Relaxed surfaces of Ti4Al2Te (P4/nmm)

Miller indices refer to the conventional cell with roughly a = 4.0 Å, c = 15.2 Å. A slab's termination, or an adsorbate's site, needn't be the most stable one. Unless it was free, the lattice is the bulk crystal's, which may come from another functional.

A (111) slab (32 Al, 16 Te and 64 Ti atoms, net moment 1.3 μB), relaxed in r2SCAN with the first 46 atoms held:
112
Lattice="5.6481 0 0 0 30.9502 0 0 0 25.5185" pbc="T T F"
Ti 4.236 5.26 10.639
Ti 1.412 20.736 10.639
Ti 0 14.188 10.86
Ti 2.824 14.188 10.86
Ti 0 29.663 10.86
Ti 2.824 29.663 10.86
Ti 1.412 7.64 11.08
Te 4.236 7.98 11.144
Ti 4.236 23.115 11.08
Te 1.412 23.456 11.144
Ti 0 2.668 11.593
Ti 2.824 2.668 11.593
Ti 0 18.143 11.593
Ti 2.824 18.143 11.593
Al 1.412 11.938 11.878
Al 4.236 11.957 11.881
Al 1.412 27.432 11.881
Al 4.236 27.413 11.878
Al 1.412 0.447 12.617
Al 4.236 0.428 12.613
Al 1.412 15.903 12.613
Al 4.236 15.922 12.617
Ti 0 9.717 12.901
Ti 2.824 9.717 12.901
Ti 0 25.192 12.901
Ti 2.824 25.192 12.901
Te 4.236 4.405 13.351
Ti 1.412 4.745 13.415
Te 1.412 19.88 13.351
Ti 4.236 20.221 13.415
Ti 0 13.673 13.635
Ti 2.824 13.673 13.635
Ti 0 29.148 13.635
Ti 2.824 29.148 13.635
Ti 4.236 7.125 13.856
Te 1.412 7.465 13.919
Ti 1.412 22.6 13.856
Te 4.236 22.94 13.919
Ti 0 2.153 14.369
Ti 2.824 2.153 14.369
Ti 0 17.628 14.369
Ti 2.824 17.628 14.369
Al 1.412 11.442 14.657
Al 4.236 11.423 14.653
Al 1.412 26.898 14.653
Al 4.236 26.917 14.657
Ti 2.901 10.718 7.501
Ti 5.571 10.718 7.501
Ti 0.08 26.212 7.493
Ti 2.744 26.212 7.493
Te 4.236 5.374 7.607
Te 1.412 20.846 7.607
Ti 1.412 5.706 8.148
Ti 4.236 21.187 8.142
Te 1.412 8.456 8.213
Ti 0.037 14.697 8.209
Ti 2.787 14.697 8.209
Te 4.236 23.941 8.213
Ti 2.837 30.144 8.216
Ti 5.635 30.144 8.216
Ti 4.236 8.149 8.429
Ti 1.412 23.635 8.425
Ti 2.832 3.254 8.927
Ti 5.64 3.254 8.927
Ti 0.01 18.723 8.928
Ti 2.814 18.723 8.928
Al 1.412 12.463 9.108
Al 4.236 12.485 9.132
Al 4.236 27.932 9.104
Al 1.412 27.939 9.152
Al 1.412 0.972 9.803
Al 4.236 0.985 9.828
Al 4.236 16.438 9.803
Al 1.412 16.462 9.823
Ti 0.012 10.2 10.118
Ti 2.812 10.2 10.118
Ti 2.837 25.675 10.122
Ti 5.635 25.675 10.122
Te 1.412 4.919 10.695
Te 4.236 20.393 10.69
Al 1.412 15.375 15.342
Al 4.236 30.852 15.338
Al 4.236 15.387 15.376
Al 1.412 30.865 15.373
Ti 2.827 9.219 15.724
Ti 5.645 9.219 15.724
Ti 0.003 24.703 15.723
Ti 2.821 24.703 15.723
Ti 4.236 4.216 16.073
Ti 1.412 19.699 16.069
Te 1.412 3.84 16.366
Ti 2.827 13.152 16.409
Ti 5.645 13.152 16.409
Te 4.236 19.316 16.368
Ti 0.002 28.64 16.4
Ti 2.822 28.64 16.4
Ti 1.412 6.623 16.473
Ti 4.236 22.092 16.47
Te 4.236 6.979 16.859
Te 1.412 22.461 16.861
Ti 2.906 1.542 17.072
Ti 5.566 1.542 17.072
Ti 0.085 17.029 17.074
Ti 2.739 17.029 17.074
Al 1.412 10.925 17.342
Al 4.236 10.976 17.337
Al 4.236 26.409 17.34
Al 1.412 26.461 17.334
Al 1.412 14.879 18.07
Al 4.236 14.921 18.052
Al 1.412 30.394 18.062
Al 4.236 30.351 18.075

A (111) slab (32 Al, 16 Te and 64 Ti atoms), relaxed in r2SCAN with the first 48 atoms held:
112
Lattice="5.6481 0 0 0 30.9502 0 0 0 25.0709" pbc="T T F"
Ti 0 10.747 10.414
Ti 2.824 10.747 10.414
Ti 0 26.223 10.414
Ti 2.824 26.223 10.414
Te 4.236 5.435 10.864
Ti 1.412 5.775 10.927
Te 1.412 20.91 10.864
Ti 4.236 21.251 10.927
Ti 0 14.703 11.148
Ti 2.824 14.703 11.148
Ti 0 30.178 11.148
Ti 2.824 30.178 11.148
Ti 4.236 8.155 11.368
Te 1.412 8.495 11.432
Ti 1.412 23.63 11.368
Te 4.236 23.971 11.432
Ti 0 3.183 11.881
Ti 2.824 3.183 11.881
Ti 0 18.658 11.881
Ti 2.824 18.658 11.881
Al 1.412 12.472 12.169
Al 4.236 12.453 12.166
Al 1.412 27.928 12.166
Al 4.236 27.947 12.169
Al 1.412 0.943 12.901
Al 4.236 0.962 12.905
Al 1.412 16.437 12.905
Al 4.236 16.418 12.901
Ti 0 10.232 13.189
Ti 2.824 10.232 13.189
Ti 0 25.707 13.189
Ti 2.824 25.707 13.189
Te 1.412 4.92 13.639
Te 4.236 20.395 13.639
Ti 4.236 5.26 13.703
Ti 1.412 20.736 13.703
Ti 0 14.188 13.923
Ti 2.824 14.188 13.923
Ti 0 29.663 13.923
Ti 2.824 29.663 13.923
Ti 1.412 7.64 14.144
Ti 4.236 23.115 14.144
Te 4.236 7.98 14.207
Te 1.412 23.456 14.207
Ti 0 2.668 14.657
Ti 2.824 2.668 14.657
Ti 0 18.143 14.657
Ti 2.824 18.143 14.657
Al 1.412 1.897 7.462
Al 4.236 1.95 7.459
Al 1.412 17.425 7.459
Al 4.236 17.372 7.462
Ti 0.09 11.31 7.779
Ti 2.734 11.31 7.779
Ti 2.914 26.785 7.779
Ti 5.558 26.785 7.779
Te 1.412 5.942 7.911
Te 4.236 21.418 7.911
Ti 4.236 6.271 8.333
Ti 1.412 21.746 8.333
Ti 0.001 15.205 8.413
Ti 2.823 15.205 8.413
Ti 2.825 30.681 8.413
Ti 5.647 30.681 8.413
Te 4.236 9.023 8.482
Te 1.412 24.498 8.482
Ti 1.412 8.713 8.708
Ti 4.236 24.188 8.708
Ti 0.015 3.705 9.066
Ti 2.809 3.705 9.066
Ti 2.839 19.18 9.066
Ti 5.633 19.18 9.066
Al 1.412 13.003 9.447
Al 4.236 12.992 9.395
Al 1.412 28.468 9.395
Al 4.236 28.478 9.447
Al 1.412 1.477 10.132
Al 4.236 1.46 10.118
Al 1.412 16.935 10.118
Al 4.236 16.952 10.132
Al 1.412 11.938 14.939
Al 4.236 27.413 14.939
Al 4.236 11.955 14.953
Al 1.412 27.43 14.953
Al 1.412 0.412 15.624
Al 4.236 15.887 15.624
Al 4.236 0.423 15.676
Al 1.412 15.898 15.676
Ti 0.015 9.71 16.005
Ti 2.809 9.71 16.005
Ti 2.839 25.185 16.005
Ti 5.633 25.185 16.005
Ti 1.412 4.702 16.363
Ti 4.236 20.177 16.363
Te 4.236 4.392 16.589
Te 1.412 19.867 16.589
Ti 4.236 7.144 16.738
Ti 2.825 13.685 16.658
Ti 5.647 13.685 16.658
Ti 1.412 22.619 16.738
Ti 0.001 29.16 16.658
Ti 2.823 29.16 16.658
Te 1.412 7.473 17.16
Te 4.236 22.948 17.16
Ti 0.09 2.105 17.292
Ti 2.734 2.105 17.292
Ti 2.914 17.58 17.292
Ti 5.558 17.58 17.292
Al 1.412 11.518 17.609
Al 4.236 11.465 17.612
Al 1.412 26.94 17.612
Al 4.236 26.993 17.609
